Relaxed surfaces of AlCr2O5 (Cmcm)

Miller indices refer to the conventional cell with roughly a = 3.7 Å, b = 9.5 Å, c = 9.4 Å. A slab's termination, or an adsorbate's site, needn't be the most stable one. Unless it was free, the lattice is the bulk crystal's, which may come from another functional.

A (110) slab with H added as an adsorbate (6 Al, 12 Cr, 1 H and 30 O atoms, net moment 29.1 μB), relaxed in RPBE with the first 32 atoms held:
49
Lattice="5.1558 0 0 0 9.6412 0 0 0 23.382" pbc="T T F"
O 1.158 5.601 5.955
O 1.158 8.861 5.955
O 1.79 2.41 6.263
Cr 2.532 0.604 6.526
Cr 2.532 4.216 6.526
Al 2.109 7.231 6.574
O 3.428 5.955 6.749
O 3.428 8.507 6.749
O 4.321 1.114 7.021
O 4.321 3.707 7.021
Cr 5.095 5.403 7.364
Cr 5.095 9.059 7.364
Al 0.378 2.41 7.622
O 0.875 7.231 7.906
O 1.42 0.686 8.059
O 1.42 4.135 8.059
O 4.839 5.55 9.363
O 4.839 8.912 9.363
O 0.245 2.41 9.581
Al 0.748 7.231 9.776
Cr 1.236 0.583 9.965
Cr 1.236 4.238 9.965
O 2.017 5.942 10.267
O 2.017 8.52 10.267
O 2.913 1.121 10.615
O 2.913 3.7 10.615
Cr 3.694 5.403 10.917
Cr 3.694 9.059 10.917
Al 4.182 2.41 11.106
O 4.684 7.231 11.301
O 0.091 0.73 11.519
O 0.091 4.091 11.519
O 3.496 5.513 12.81
O 3.493 8.994 12.864
O 4.025 2.394 12.98
Al 4.513 7.227 13.258
Cr 5.008 0.624 13.45
Cr 4.971 4.262 13.52
O 0.594 5.926 13.826
O 0.558 8.509 13.891
O 1.458 3.674 14.124
O 1.571 1.1 14.226
Al 2.803 2.432 14.331
Cr 2.374 5.412 14.329
Cr 2.295 8.92 14.32
O 3.16 7.193 14.645
O 3.771 4.026 14.914
O 3.874 1.011 15.199
H 4.457 1.145 15.962

A (110) slab with OH added as an adsorbate (6 Al, 12 Cr, 1 H and 31 O atoms, net moment 29 μB), relaxed in RPBE with the first 32 atoms held:
50
Lattice="5.1558 0 0 0 9.6412 0 0 0 23.382" pbc="T T F"
O 1.158 5.601 5.955
O 1.158 8.861 5.955
O 1.79 2.41 6.263
Cr 2.532 0.604 6.526
Cr 2.532 4.216 6.526
Al 2.109 7.231 6.574
O 3.428 5.955 6.749
O 3.428 8.507 6.749
O 4.321 1.114 7.021
O 4.321 3.707 7.021
Cr 5.095 5.403 7.364
Cr 5.095 9.059 7.364
Al 0.378 2.41 7.622
O 0.875 7.231 7.906
O 1.42 0.686 8.059
O 1.42 4.135 8.059
O 4.839 5.55 9.363
O 4.839 8.912 9.363
O 0.245 2.41 9.581
Al 0.748 7.231 9.776
Cr 1.236 0.583 9.965
Cr 1.236 4.238 9.965
O 2.017 5.942 10.267
O 2.017 8.52 10.267
O 2.913 1.121 10.615
O 2.913 3.7 10.615
Cr 3.694 5.403 10.917
Cr 3.694 9.059 10.917
Al 4.182 2.41 11.106
O 4.684 7.231 11.301
O 0.091 0.73 11.519
O 0.091 4.091 11.519
O 3.507 5.504 12.811
O 3.517 8.936 12.824
O 4.057 2.418 12.964
Al 4.528 7.256 13.248
Cr 4.997 0.568 13.5
Cr 4.98 4.239 13.519
O 0.677 8.535 13.762
O 0.598 5.941 13.868
O 1.499 3.684 14.082
O 1.488 1.132 14.154
Al 2.815 2.398 14.29
Cr 2.388 5.43 14.332
O 3.167 7.19 14.632
Cr 2.316 9.015 14.567
O 3.804 0.783 14.861
O 3.757 4.036 14.912
O 1.946 8.996 16.331
H 2.303 8.175 16.721

A (110) slab with OH added as an adsorbate (6 Al, 12 Cr, 1 H and 31 O atoms, net moment 25 μB), relaxed in RPBE with the first 32 atoms held:
50
Lattice="5.1558 0 0 0 9.6412 0 0 0 23.382" pbc="T T F"
O 1.158 5.601 5.955
O 1.158 8.861 5.955
O 1.79 2.41 6.263
Cr 2.532 0.604 6.526
Cr 2.532 4.216 6.526
Al 2.109 7.231 6.574
O 3.428 5.955 6.749
O 3.428 8.507 6.749
O 4.321 1.114 7.021
O 4.321 3.707 7.021
Cr 5.095 5.403 7.364
Cr 5.095 9.059 7.364
Al 0.378 2.41 7.622
O 0.875 7.231 7.906
O 1.42 0.686 8.059
O 1.42 4.135 8.059
O 4.839 5.55 9.363
O 4.839 8.912 9.363
O 0.245 2.41 9.581
Al 0.748 7.231 9.776
Cr 1.236 0.583 9.965
Cr 1.236 4.238 9.965
O 2.017 5.942 10.267
O 2.017 8.52 10.267
O 2.913 1.121 10.615
O 2.913 3.7 10.615
Cr 3.694 5.403 10.917
Cr 3.694 9.059 10.917
Al 4.182 2.41 11.106
O 4.684 7.231 11.301
O 0.091 0.73 11.519
O 0.091 4.091 11.519
O 3.499 5.584 12.832
O 3.493 8.894 12.876
O 4.029 2.407 12.958
Al 4.601 7.292 13.198
Cr 4.921 0.552 13.468
Cr 4.986 4.295 13.483
O 0.628 5.94 13.816
O 0.715 8.562 13.759
O 1.498 3.675 14.085
O 1.457 1.178 14.242
Al 2.845 2.408 14.324
Cr 2.394 5.32 14.338
Cr 2.241 9.225 14.703
O 3.375 7.195 14.792
O 3.804 3.998 14.908
O 3.721 0.823 14.964
H 3.808 7.198 15.662
O 1.883 8.895 16.203

A (110) slab (6 Al, 12 Cr and 30 O atoms, net moment 30 μB), relaxed in RPBE with the first 32 atoms held:
48
Lattice="5.1558 0 0 0 9.6412 0 0 0 23.382" pbc="T T F"
O 1.158 5.601 5.955
O 1.158 8.861 5.955
O 1.79 2.41 6.263
Cr 2.532 0.604 6.526
Cr 2.532 4.216 6.526
Al 2.109 7.231 6.574
O 3.428 5.955 6.749
O 3.428 8.507 6.749
O 4.321 1.114 7.021
O 4.321 3.707 7.021
Cr 5.095 5.403 7.364
Cr 5.095 9.059 7.364
Al 0.378 2.41 7.622
O 0.875 7.231 7.906
O 1.42 0.686 8.059
O 1.42 4.135 8.059
O 4.839 5.55 9.363
O 4.839 8.912 9.363
O 0.245 2.41 9.581
Al 0.748 7.231 9.776
Cr 1.236 0.583 9.965
Cr 1.236 4.238 9.965
O 2.017 5.942 10.267
O 2.017 8.52 10.267
O 2.913 1.121 10.615
O 2.913 3.7 10.615
Cr 3.694 5.403 10.917
Cr 3.694 9.059 10.917
Al 4.182 2.41 11.106
O 4.684 7.231 11.301
O 0.091 0.73 11.519
O 0.091 4.091 11.519
O 3.51 5.507 12.823
O 3.509 8.954 12.824
O 4.055 2.41 12.976
Al 4.551 7.231 13.261
Cr 4.991 0.58 13.518
Cr 4.99 4.237 13.519
O 0.606 5.935 13.866
O 0.61 8.527 13.859
O 1.5 1.135 14.142
O 1.502 3.687 14.126
Al 2.821 2.411 14.308
Cr 2.397 5.428 14.356
Cr 2.399 9.039 14.359
O 3.139 7.232 14.621
O 3.773 0.779 14.926
O 3.77 4.039 14.927
